Relaxed surfaces of Sc5AsS6 (P-1)

Miller indices refer to the conventional cell with roughly a = 6.5 Å, b = 12.9 Å, c = 6.4 Å, alpha = 98.6°, beta = 99.8°, gamma = 100.3°. A slab's termination, or an adsorbate's site, needn't be the most stable one. Unless it was free, the lattice is the bulk crystal's, which may come from another functional.

A (2-21) slab (8 As, 48 S and 40 Sc atoms), relaxed in r2SCAN:
96
Lattice="13.375 0 0 -4.9138 14.5465 0 0 0 23.0202" pbc="T T F"
S 6.246 4.399 7.165
S 4.231 7.308 7.227
S -2.924 11.588 7.232
S 0 0.021 7.341
As 5.428 12.464 7.393
S 8.411 1.185 7.549
As 3.128 2.074 7.468
S 11.378 3.009 7.585
S 1.301 5.167 7.584
S 9.165 6.154 7.559
S -0.744 8.411 7.58
S 7.245 9.363 7.572
S 2.179 10.254 7.609
S 0.028 13.312 7.609
Sc 10.818 0.499 7.696
Sc 0.548 2.588 7.691
Sc 8.674 3.677 7.651
Sc 6.755 6.758 7.719
Sc 1.672 7.759 7.689
Sc 4.746 9.904 7.654
Sc -0.536 10.904 7.741
Sc -2.375 14.003 7.742
Sc 3.818 4.629 7.788
Sc 8.01 11.963 7.754
Sc 9.4 6.226 10.035
Sc 8.137 1.029 10.057
Sc 3.154 2.035 10.138
Sc -0.974 8.242 10.102
S 4.787 9.963 10.115
Sc 5.273 12.466 10.117
Sc 0.246 13.487 10.104
S 10.738 0.503 10.211
S 0.549 2.655 10.155
Sc 11.405 3.177 10.196
As 8.765 3.653 10.217
Sc 1.083 5.168 10.197
S -1.451 5.687 10.166
S 6.855 6.839 10.207
As 1.727 7.749 10.245
Sc 7.402 9.331 10.15
Sc 2.281 10.41 10.209
S -0.29 10.865 10.234
S 7.814 11.871 10.22
S 2.765 12.958 10.155
S -2.293 14.083 10.241
S 5.649 1.423 10.321
S 3.605 4.545 10.271
S 9.905 8.728 10.296
S 8.255 1.106 12.699
S -0.914 8.348 12.725
S 5.386 12.53 12.75
S 3.167 2.026 12.809
S 11.284 2.993 12.779
S 1.177 5.205 12.8
S 9.281 6.21 12.786
Sc 6.711 6.665 12.811
As 7.264 9.326 12.776
S 2.136 10.237 12.814
Sc 7.908 11.908 12.823
As 0.226 13.423 12.803
Sc -2.414 13.898 12.824
Sc 10.751 0.494 12.882
Sc 8.745 3.589 12.916
S 6.226 4.118 12.865
Sc 3.718 4.61 12.904
S 4.204 7.113 12.905
Sc 1.589 7.745 12.87
Sc 9.965 8.834 12.918
S -2.933 11.389 12.854
S 8.442 14.42 12.866
Sc 5.767 1.5 12.963
Sc -0.408 10.85 12.986
Sc 5.173 12.447 15.233
Sc 3.087 2.03 15.324
Sc 11.366 3.073 15.278
Sc 0.981 5.113 15.267
Sc 9.527 6.172 15.279
Sc 7.319 9.317 15.332
Sc 2.236 10.318 15.301
Sc 8.443 14.488 15.329
S 8.963 3.764 15.411
S 6.812 6.822 15.411
Sc 4.245 7.171 15.366
S 1.746 7.713 15.448
S 9.735 8.665 15.44
S 7.691 11.909 15.436
Sc 0.318 13.399 15.369
S -2.386 14.067 15.436
S 5.494 1.345 15.471
S -0.174 10.921 15.461
As 10.777 0.456 15.552
As 3.563 4.611 15.627
S 0.53 2.508 15.679
S -1.46 5.487 15.788
S 4.76 9.768 15.793
S 2.745 12.677 15.855

A (14-1) slab (8 As, 48 S and 40 Sc atoms), relaxed in r2SCAN:
96
Lattice="8.2994 0 0 -3.3463 23.56 0 0 0 22.9215" pbc="T T F"
As 4.189 12.64 7.066
S 0.85 11.155 7.195
S -0.773 22.887 7.212
S 5.85 0.838 7.256
As 0.901 2.512 7.415
S -0.719 5.646 7.505
S -2.391 17.439 7.475
S 4.159 4.033 7.568
Sc 1.714 5.185 7.611
S 2.443 7.602 7.574
S 5.676 9.496 7.554
S -0.798 14.314 7.574
Sc 4.942 15.119 7.63
S 2.449 15.875 7.57
Sc 0.052 17.002 7.631
S 0.822 19.413 7.604
S 3.997 21.276 7.561
Sc 3.43 1.577 7.741
Sc 6.658 3.327 7.652
Sc 3.202 10.124 7.678
Sc -1.622 11.744 7.665
Sc 1.754 13.379 7.693
Sc 1.536 21.858 7.727
Sc -3.245 23.508 7.68
Sc 5.836 9.26 10.014
Sc 5.776 17.691 10.018
S 6.678 3.4 10.124
S 1.684 5.027 10.1
Sc 7.458 5.893 10.053
As 4.972 6.694 10.132
Sc 2.452 7.64 10.076
S 4.977 15.225 10.106
Sc 0.744 19.418 10.115
Sc 4.163 21.042 10.057
S 0.036 0.004 10.158
S 3.282 1.778 10.227
Sc 0.794 2.476 10.156
Sc 4.214 4.201 10.191
S -0.053 8.281 10.225
S 3.352 10.002 10.166
S 6.617 11.805 10.156
S 1.605 13.589 10.199
Sc -0.895 14.29 10.194
Sc 2.503 15.995 10.19
As -0.011 16.844 10.224
S 3.298 18.496 10.247
S -1.739 20.103 10.234
S 1.662 21.804 10.178
S 0.858 2.401 12.694
S 7.431 5.935 12.744
S 2.532 7.636 12.688
S 5.795 9.244 12.674
As 0.805 10.895 12.697
Sc 6.59 11.745 12.732
Sc 1.688 13.449 12.727
S -0.812 14.15 12.722
S 0.846 19.458 12.697
Sc 4.879 23.538 12.731
S 5.761 0.779 12.798
Sc 3.346 1.704 12.765
S 4.104 4.175 12.764
Sc 0.05 8.321 12.807
S 4.116 12.514 12.815
S 2.475 15.934 12.765
S 5.741 17.737 12.756
Sc -1.659 20.099 12.846
As 4.121 21.046 12.789
S -0.891 22.712 12.822
Sc 4.929 6.698 12.864
Sc 3.317 10.048 12.903
Sc 3.257 18.479 12.908
Sc 1.635 21.846 12.868
Sc 0.71 2.602 15.181
Sc 4.038 4.231 15.241
Sc -0.743 5.881 15.195
Sc -0.961 14.36 15.228
Sc -2.409 17.615 15.243
Sc 5.781 0.852 15.27
S -0.028 8.326 15.318
Sc 0.741 10.737 15.291
Sc 4.15 12.62 15.291
S 1.591 13.425 15.348
Sc 2.416 15.995 15.256
S -1.65 20.137 15.347
Sc -0.921 22.554 15.31
S -0.019 0.146 15.353
S 5.096 6.463 15.36
S 3.185 10.3 15.446
S -1.656 11.865 15.351
S 3.417 18.244 15.368
S 1.512 22.093 15.417
As 3.239 1.667 15.507
S 6.589 3.341 15.665
S 1.566 4.853 15.71
S -0.057 16.584 15.727
As 4.904 15.1 15.856

A (-122) slab (8 As, 48 S and 40 Sc atoms), relaxed in r2SCAN:
96
Lattice="13.3992 0 0 -5.2005 14.3719 0 0 0 23.1364" pbc="T T F"
S 2.997 1.795 6.99
S 11.688 3.058 7.049
S 7.136 9.003 7.109
S 2.292 10.302 7.13
As 8.18 1.019 7.408
Sc 10.79 0.708 7.647
Sc 5.538 1.664 7.646
S 9.23 6.267 7.634
As 4.027 7.264 7.576
S -1.163 8.085 7.584
S 5.032 12.427 7.63
S -0.066 13.43 7.619
S -0.004 0.171 7.682
S 6.004 4.147 7.678
S 0.9 5.242 7.666
Sc -1.652 5.523 7.731
Sc 6.573 6.626 7.7
Sc 1.508 7.959 7.699
Sc 9.6 8.854 7.687
Sc 4.734 9.821 7.723
S -3.269 11.305 7.651
Sc 2.465 12.78 7.728
Sc -2.685 13.806 7.653
Sc 0.684 2.635 7.751
S 10.754 0.596 10.104
Sc 8.219 1.185 10.128
S 5.666 1.57 10.117
S 9.718 8.777 10.149
Sc -3.255 11.321 10.146
Sc 5.996 4.104 10.167
Sc 1.006 5.206 10.214
Sc 9.171 6.194 10.214
S 6.601 6.682 10.228
Sc 4 7.369 10.23
S 1.431 7.781 10.162
Sc -1.117 8.319 10.223
Sc 5.156 12.386 10.184
Sc -0.127 13.353 10.195
As -2.652 13.973 10.225
Sc -0.059 0.175 10.256
S 0.527 2.694 10.279
S 8.555 3.681 10.33
As -1.643 5.638 10.309
S 4.627 9.885 10.264
S -0.718 10.825 10.336
S 2.509 12.96 10.257
S 3.512 4.841 10.409
S 7.654 12.01 10.379
S -0.091 13.354 12.728
S 0.067 0.142 12.807
S 9.166 6.184 12.757
S 4.139 7.369 12.8
As 5.064 12.556 12.828
S 8.094 1.129 12.857
Sc 8.68 3.648 12.881
As 6.073 4.222 12.911
Sc 3.548 4.841 12.942
S 0.912 5.235 12.879
S -1.206 8.31 12.872
Sc 4.538 9.875 12.914
Sc -0.579 10.825 12.906
S -3.18 11.512 12.909
Sc 7.649 12.001 12.923
Sc 2.415 12.988 12.922
S 2.956 2.253 13.02
Sc 0.402 2.638 13.008
S 11.266 3.227 13.032
Sc -1.735 5.809 12.953
Sc 6.676 6.873 12.99
S 7.102 9.417 12.988
S 1.99 10.413 12.974
Sc -2.575 14.09 12.969
Sc 7.938 1.188 15.385
Sc 0.956 5.414 15.409
Sc -1.313 8.374 15.413
Sc 7.22 9.34 15.449
Sc 1.913 10.235 15.438
Sc -3.152 11.568 15.436
Sc 5.073 12.672 15.406
Sc 3.084 2.158 15.49
Sc 11.231 3.114 15.49
S 8.626 3.651 15.454
Sc 6.106 4.389 15.483
S 3.487 4.765 15.517
S -1.611 5.768 15.506
S 6.69 6.89 15.485
S 7.59 11.927 15.502
S 2.521 12.952 15.47
S -2.583 14.047 15.459
S 4.584 10.109 15.553
As -0.606 10.93 15.56
As 0.442 2.803 15.729
S 1.129 7.892 16.006
S 9.685 9.192 16.027
S 10.333 0.765 16.087
S 5.624 2.028 16.147

A (010) slab (4 As, 24 S and 20 Sc atoms), relaxed in r2SCAN:
48
Lattice="8.2994 0 0 0.0202 9.8607 0 0 0 27.3999" pbc="T T F"
S 6.703 9.592 7.543
S 5.535 3.322 8.322
S 1.613 8.199 8.495
Sc 7.457 7.756 8.827
Sc 3.346 2.52 9.012
S 0.909 1.926 9.278
Sc 6.652 1.275 9.361
S 4.985 6.848 9.384
Sc 2.511 6.381 9.835
As 0.049 5.433 10.049
As 4.174 0.456 10.156
Sc 5.82 4.709 10.471
Sc 1.652 9.675 10.568
S 3.311 4.019 10.981
S 7.473 8.976 11.031
Sc 0.745 3.306 11.484
Sc 4.997 8.234 11.571
S 6.622 2.625 11.719
S 2.477 7.638 11.93
Sc 0.041 6.824 12.426
Sc 4.26 1.886 12.468
S 1.722 1.299 12.753
S 5.895 6.189 12.761
S 0.843 4.68 13.674
S 5.025 9.613 13.726
S 4.125 3.133 14.647
S 8.272 8.104 14.639
Sc 1.587 2.546 14.932
Sc 5.826 7.469 14.974
S 3.391 6.654 15.47
S 7.525 1.808 15.681
Sc 0.871 6.059 15.829
Sc 5.102 1.126 15.916
S 2.537 0.413 16.419
S 6.694 5.317 16.369
Sc 4.215 4.618 16.832
Sc 0.048 9.584 16.929
As 1.673 3.976 17.244
As 5.819 8.859 17.351
Sc 3.356 7.912 17.565
Sc 7.495 3.158 18.039
S 0.883 7.445 18.016
S 4.938 2.506 18.122
Sc 2.502 1.912 18.388
Sc 6.71 6.537 18.573
S 4.255 6.093 18.905
S 0.312 1.11 19.078
S 7.464 4.701 19.857
